Relaxed point defects in BaCa4Te5 (R-3m)

Each is one defect in a periodic cell, named by the atoms that it adds and removes. Nearby atoms may have rearranged, and its site needn't be the most stable one. Unless it was free, the lattice is the bulk crystal's, which may come from another functional.

One Ba vacancy (Ba6Ca28Te35, charge -2), relaxed in r2SCAN+rVV10:
69
Lattice="-9.1551 -7.9285 0 2.2888 -11.8928 0 0 -2.6428 18.764" pbc="T T T"
Te -2.291 -6.603 2.144
Te -6.867 -14.511 2.189
Te -2.31 -14.542 2.187
Te -4.558 -10.582 2.186
Te 0.019 -10.575 2.241
Te -6.884 -6.609 2.239
Te 0 -2.62 2.237
Ca -6.865 -17.197 3.924
Ca 0.019 -13.201 3.921
Ca -6.886 -9.234 3.92
Ca -2.26 -9.247 3.928
Ca -4.596 -5.304 3.93
Ca -0.015 -5.255 3.929
Ca -4.578 -13.21 3.951
Te -6.867 -19.82 5.799
Te -4.582 -15.843 5.79
Te -6.858 -11.889 5.788
Te -2.294 -11.897 5.785
Te -4.57 -7.934 5.787
Te 0.006 -7.912 5.786
Te -2.303 -3.962 5.789
Ca -4.576 -18.493 7.561
Ca -6.867 -14.528 7.565
Ca -2.293 -14.532 7.567
Ca -4.577 -10.57 7.566
Ca -0.003 -10.57 7.559
Ca -2.285 -6.604 7.562
Ca 0.001 -2.642 7.564
Te -6.869 -17.177 9.375
Te -2.289 -17.176 9.378
Te -4.581 -13.21 9.383
Te -0.001 -13.214 9.378
Te -6.864 -9.244 9.378
Te -2.285 -9.248 9.374
Te 0.001 -5.283 9.383
Ca -6.866 -19.816 11.193
Ca -4.582 -15.855 11.194
Ca -6.864 -11.888 11.198
Ca -2.288 -11.888 11.191
Ca -4.572 -7.926 11.191
Ca 0 -7.931 11.192
Ca -2.291 -3.964 11.196
Te -4.563 -18.496 12.968
Te -6.874 -14.545 12.972
Te -2.298 -14.523 12.97
Te -4.573 -10.562 12.973
Te -0.007 -10.571 12.972
Te -2.284 -6.613 12.968
Te 0 -2.638 12.957
Ca -6.85 -17.204 14.83
Ca -2.271 -17.153 14.83
Ca -4.607 -13.211 14.831
Ca 0.023 -13.225 14.838
Ca -6.887 -9.256 14.837
Ca -2.288 -9.247 14.807
Ca -0.001 -5.258 14.836
Te -6.866 -19.839 16.525
Te 0.017 -15.847 16.52
Te -6.884 -11.88 16.518
Te -4.577 -15.852 16.614
Te -2.306 -11.875 16.571
Te -4.558 -7.917 16.572
Te 0.002 -7.948 16.569
Ba -4.642 -18.596 18.758
Ba -2.163 -14.54 18.758
Ba -6.92 -14.424 18.758
Ba 0.058 -10.675 18.76
Ba -4.703 -10.564 18.759
Ba -2.227 -6.499 18.759

One Ca vacancy (Ba7Ca27Te35, charge -2), relaxed in r2SCAN+rVV10:
69
Lattice="-9.1551 -7.9285 0 2.2888 -11.8928 0 0 -2.6428 18.764" pbc="T T T"
Te -6.869 -14.54 2.19
Te -2.286 -14.54 2.197
Te -4.579 -10.575 2.2
Te 0.001 -10.577 2.196
Te -6.866 -6.608 2.192
Te -2.288 -6.61 2.19
Te 0 -2.646 2.195
Ca -6.87 -17.18 3.995
Ca -4.576 -13.218 3.997
Ca 0.003 -13.221 3.996
Ca -2.291 -9.251 3.995
Ca -6.865 -9.249 3.996
Ca -4.575 -5.289 3.993
Ca -0.001 -5.294 3.992
Te -6.868 -19.823 5.771
Te -4.573 -15.87 5.764
Te -6.876 -11.897 5.763
Te -2.283 -11.888 5.768
Te -4.578 -7.92 5.772
Te -0.009 -7.936 5.77
Te -2.276 -3.972 5.768
Ca -6.859 -14.54 7.609
Ca -2.29 -14.538 7.609
Ca -4.583 -10.578 7.611
Ca -2.286 -6.61 7.599
Ca -4.619 -18.529 7.671
Ca 0.044 -10.597 7.672
Ca 0 -2.599 7.671
Te -6.863 -17.124 9.357
Te -4.575 -13.217 9.398
Te -0.052 -13.247 9.354
Te -6.819 -9.281 9.357
Te -2.283 -9.242 9.38
Te -4.57 -5.3 9.38
Te -0.008 -5.294 9.381
Ca -4.602 -15.912 11.178
Ca -2.225 -11.893 11.181
Ca -6.895 -11.847 11.179
Ca 0.034 -7.982 11.189
Ca -4.635 -7.937 11.187
Ca -2.259 -3.916 11.188
Te -4.52 -18.468 13.013
Te -6.853 -14.536 12.989
Te -2.293 -14.53 12.986
Te -4.581 -10.588 12.989
Te -0.041 -10.544 13.012
Te -2.286 -6.613 12.968
Te 0.001 -2.7 13.011
Ca -6.859 -17.226 14.699
Ca 0.043 -13.193 14.697
Ca -6.904 -9.229 14.695
Ca -2.282 -17.182 14.759
Ca -4.574 -13.219 14.77
Ca -2.284 -9.252 14.756
Ca -0.002 -5.288 14.757
Te -6.863 -19.824 16.573
Te -4.582 -15.857 16.577
Te 0 -15.85 16.58
Te -6.857 -11.89 16.572
Te -2.283 -11.906 16.573
Te -4.582 -7.938 16.575
Te 0.012 -7.934 16.579
Ba -4.576 -18.5 18.747
Ba -6.865 -14.533 18.746
Ba -9.149 -10.575 18.748
Ba -4.575 -10.576 18.745
Ba -0.002 -10.582 18.747
Ba -2.289 -6.61 18.741
Ba -2.29 -14.54 18.751

One interstitial Te atom (Ba7Ca28Te36, charge -2), loosely relaxed in r2SCAN+rVV10:
71
Lattice="-9.1551 -7.9285 0 2.2888 -11.8928 0 0 -2.6428 18.764" pbc="T T T"
Ba -6.871 -11.884 0.035
Te -4.598 -5.309 1.089
Te -6.828 -14.497 2.249
Te -0.008 -10.563 2.177
Te -4.629 -10.568 2.268
Te 0.012 -2.685 2.261
Te -2.264 -14.092 2.358
Te -7.282 -6.825 2.362
Te -1.893 -6.835 2.371
Ca -6.952 -17.162 4.008
Ca -4.582 -13.163 4.029
Ca 0.054 -13.146 4.011
Ca -6.912 -9.283 4.035
Ca -2.259 -9.319 4.012
Ca -4.581 -5.28 3.983
Ca 0.059 -5.293 4.034
Te -4.587 -15.853 5.807
Te -4.579 -7.933 5.809
Te -2.283 -3.954 5.815
Te -6.884 -19.814 5.892
Te -6.861 -11.887 5.877
Te -2.277 -11.877 5.891
Te 0.004 -7.944 5.892
Ca -4.571 -18.492 7.575
Ca -6.858 -14.551 7.595
Ca -2.291 -14.545 7.573
Ca -4.568 -10.55 7.601
Ca -0.003 -10.569 7.626
Ca -2.296 -6.603 7.572
Ca -0.02 -2.638 7.601
Te -6.856 -17.178 9.399
Te -4.576 -13.218 9.382
Te -0.014 -13.224 9.406
Te -6.865 -9.244 9.392
Te -2.293 -9.232 9.41
Te -4.578 -5.287 9.385
Te 0.001 -5.286 9.385
Ca -6.867 -19.825 11.166
Ca -4.582 -15.851 11.166
Ca -6.865 -11.898 11.161
Ca -2.291 -11.891 11.166
Ca -4.581 -7.924 11.187
Ca 0.009 -7.921 11.168
Ca -2.289 -3.968 11.166
Te -4.601 -18.486 12.926
Te -2.299 -14.533 12.937
Te -4.577 -10.596 12.921
Te 0.009 -10.566 12.934
Te -2.267 -6.59 12.926
Te 0.004 -2.654 12.938
Te -6.865 -14.533 12.956
Ca -2.301 -17.186 14.748
Ca 0.001 -13.218 14.724
Ca -6.85 -9.254 14.747
Ca -2.287 -9.235 14.746
Ca -6.855 -17.189 14.759
Ca -4.573 -13.192 14.759
Ca -0.016 -5.291 14.761
Te -4.575 -7.928 16.279
Te -6.883 -19.871 16.473
Te -4.584 -15.796 16.5
Te -0.033 -15.821 16.477
Te -6.911 -11.923 16.503
Te -2.229 -11.883 16.474
Te 0.051 -7.947 16.511
Ba -4.736 -18.415 18.679
Ba -4.566 -10.768 18.696
Ba -2.152 -6.518 18.704
Ba -2.31 -14.488 18.751
Ba 0.053 -10.575 18.76
Ba -0.035 -2.682 18.754

One interstitial Ba atom (Ba8Ca28Te35, charge +2), relaxed in r2SCAN+rVV10:
71
Lattice="-9.1551 -7.9285 0 2.2888 -11.8928 0 0 -2.6428 18.764" pbc="T T T"
Te -2.551 -14.395 2.104
Te -2.311 -6.931 2.098
Te 0.265 -2.472 2.099
Te -6.829 -14.558 2.164
Te -4.578 -10.575 2.206
Te 0.011 -10.516 2.166
Te -6.925 -6.618 2.164
Ba -2.268 -3.978 2.907
Ca -6.87 -17.174 3.987
Ca -4.635 -13.148 4.04
Ca -2.321 -9.336 4.043
Ca -6.777 -9.232 4.038
Ca 0.026 -12.786 4.166
Ca -4.959 -5.479 4.166
Ca 0.375 -5.521 4.19
Te -6.793 -19.781 5.851
Te -4.647 -15.815 5.853
Te -6.836 -11.857 5.884
Te -2.325 -11.888 5.878
Te -4.566 -7.961 5.878
Te -0.009 -8.011 5.855
Te -2.292 -3.963 5.996
Ca -4.578 -18.481 7.703
Ca -6.885 -14.545 7.704
Ca -2.342 -14.521 7.691
Ca -4.574 -10.569 7.71
Ca 0.02 -10.588 7.701
Ca -2.278 -6.656 7.691
Ca 0.039 -2.598 7.691
Te -6.868 -17.177 9.436
Te -4.59 -13.214 9.431
Te -0.008 -13.224 9.409
Te -2.272 -9.259 9.429
Te -6.857 -9.237 9.434
Te -4.572 -5.286 9.409
Te -0.007 -5.273 9.404
Ca -6.875 -19.822 11.197
Ca -4.573 -15.861 11.206
Ca -6.875 -11.889 11.205
Ca -2.283 -11.896 11.206
Ca -4.561 -7.929 11.207
Ca 0.007 -7.905 11.21
Ca -2.299 -3.969 11.195
Te -4.57 -18.519 12.95
Te -6.848 -14.527 12.968
Te -2.296 -14.528 12.963
Te -4.581 -10.582 12.962
Te 0.013 -10.548 12.954
Te -2.288 -6.604 12.979
Te -0.025 -2.636 12.952
Ca -6.813 -17.177 14.705
Ca -2.314 -17.168 14.695
Ca -0.027 -13.163 14.703
Ca -6.898 -9.289 14.701
Ca -2.285 -9.272 14.699
Ca 0.017 -5.267 14.693
Ca -4.574 -13.21 14.759
Te -6.872 -19.816 16.465
Te -4.539 -15.868 16.523
Te -0.023 -15.788 16.454
Te -6.906 -11.917 16.51
Te -2.293 -11.85 16.524
Te -4.628 -7.976 16.453
Te 0.067 -7.936 16.461
Ba -2.302 -6.6 18.271
Ba -4.609 -18.544 18.637
Ba 2.257 -14.486 18.628
Ba 0.047 -10.565 18.642
Ba -6.795 -14.562 18.677
Ba -2.293 -14.447 18.683
Ba -4.661 -10.62 18.669

One interstitial Ca atom (Ba7Ca29Te35, charge +2), relaxed in r2SCAN+rVV10:
71
Lattice="-9.1551 -7.9285 0 2.2888 -11.8928 0 0 -2.6428 18.764" pbc="T T T"
Te -6.793 -14.559 2.166
Te -2.376 -14.487 2.168
Te -4.579 -10.571 2.201
Te -0.007 -10.495 2.166
Te -6.934 -6.655 2.166
Te -2.3 -6.714 2.168
Te 0.086 -2.593 2.17
Ca -2.286 -3.969 2.946
Ca -6.869 -17.175 3.989
Ca -4.595 -13.171 4.026
Ca -6.82 -9.255 4.025
Ca -2.318 -9.288 4.026
Ca 0.009 -12.822 4.134
Ca -4.925 -5.472 4.131
Ca 0.34 -5.489 4.142
Te -6.807 -19.788 5.833
Te -4.635 -15.825 5.835
Te -0.003 -7.994 5.836
Te -2.289 -3.96 5.828
Te -6.827 -11.868 5.855
Te -2.327 -11.869 5.855
Te -4.58 -7.966 5.852
Ca -2.329 -14.521 7.645
Ca -2.282 -6.642 7.647
Ca 0.033 -2.613 7.649
Ca -4.579 -18.484 7.68
Ca -6.881 -14.541 7.679
Ca -4.577 -10.567 7.694
Ca 0.015 -10.58 7.679
Te -6.868 -17.173 9.422
Te -4.582 -13.218 9.413
Te -0.006 -13.232 9.382
Te -6.865 -9.241 9.418
Te -2.276 -9.248 9.415
Te -4.564 -5.278 9.383
Te -0.014 -5.272 9.386
Ca -6.876 -19.824 11.189
Ca -4.572 -15.857 11.201
Ca -6.872 -11.891 11.198
Ca -2.286 -11.895 11.197
Ca -4.565 -7.927 11.2
Ca 0.003 -7.906 11.205
Ca -2.299 -3.967 11.194
Te -4.574 -18.517 12.955
Te -6.853 -14.53 12.976
Te -2.293 -14.526 12.971
Te -4.583 -10.579 12.97
Te 0.011 -10.554 12.957
Te -2.289 -6.602 12.981
Te -0.019 -2.637 12.959
Ca -6.823 -17.186 14.723
Ca -2.314 -17.169 14.709
Ca -0.017 -13.168 14.722
Ca -6.898 -9.281 14.721
Ca -2.285 -9.271 14.711
Ca 0.018 -5.267 14.71
Ca -4.576 -13.209 14.765
Te -6.87 -19.82 16.516
Te -4.554 -15.867 16.548
Te -0.022 -15.8 16.472
Te -6.892 -11.905 16.544
Te -4.62 -7.971 16.472
Te 0.06 -7.935 16.477
Te -2.287 -11.862 16.551
Ba -2.294 -6.606 18.341
Ba -4.579 -18.544 18.676
Ba -6.826 -14.554 18.701
Ba -2.29 -14.485 18.705
Ba 2.247 -14.514 18.673
Ba -4.624 -10.594 18.701
Ba 0.036 -10.542 18.679
